Ni3AgAu2In6 (R-3)

This crystal was derived from NiAuIn2 (P-3m1; itself a constructed crystal) by replacing 33.3% of the Au by Ag in an ordered pattern.

The geometry is from r2SCAN (500 eV cutoff) under symmetry constraints. Values from the hybrid HSE06, PBEsol and the machine-learned potential PET-OMat-S follow a separate relaxation.

Computing times, on virtual CPUs of a shared AMD EPYC server
Method | k-points | One run
r2SCAN | 6×6×6 | 2.1 min on 1 CPU
PBEsol | 6×6×6 | 67 s on 1 CPU
r2SCAN (second run) | 6×6×6 | 69 s on 1 CPU
HSE06 | 6×6×6 | 81 s on 12 CPUs
PET-OMat-S | n/a | under 1 s on 1 CPU
One run is the wall time to compute the 12-atom cell from scratch, at fixed geometry with those k-points, plus any analysis of its bands, orbitals and charges, which differs between methods.

The properties listed below are for a state with no moment on Ni. HSE06 tends to make a metal's bands too wide and its moments too large, so a GGA is often nearer to measurement. The density of states is a broadened average over interpolated bands, and can be 20% or more from the value at the Fermi level itself.

The crystal is trigonal (R-3). Its primitive cell in extended XYZ format, in Å:
12
Lattice="4.1761 0 5.2227 -2.088 3.6166 5.2227 -2.088 -3.6166 5.2227" pbc="T T T"
Ni 0 0 15.663
Ni 0 0 5.228
Ni 0 0 10.445
In -2.085 -1.201 6.307
In 0.002 2.406 6.307
In 2.082 -1.205 6.307
In 0.006 -2.412 9.361
In 2.086 1.211 9.361
In -2.091 1.201 9.361
Ag 0 0 2.611
Au 0 0 7.841
Au 0 0 13.05

Property | r2SCAN | HSE06 | PBEsol | PET-OMat-S
Formation energy (eV/atom) | −0.156 | −0.150 | −0.130 | −0.127
Volume per atom (Å³) | 19.72 | 19.86 | 19.33 | 20.52
Bulk modulus (GPa) | n/a | n/a | 97 | 73
Density of states within 0.4 eV of E_F (states/eV per atom) | 0.44 | 0.37 | 0.46 | n/a

It has no band gap in r2SCAN, and the states at the Fermi level are mainly In p and Ni d. It has none in HSE06 either.

At 0 K, r2SCAN finds no imaginary vibration at the zone centre.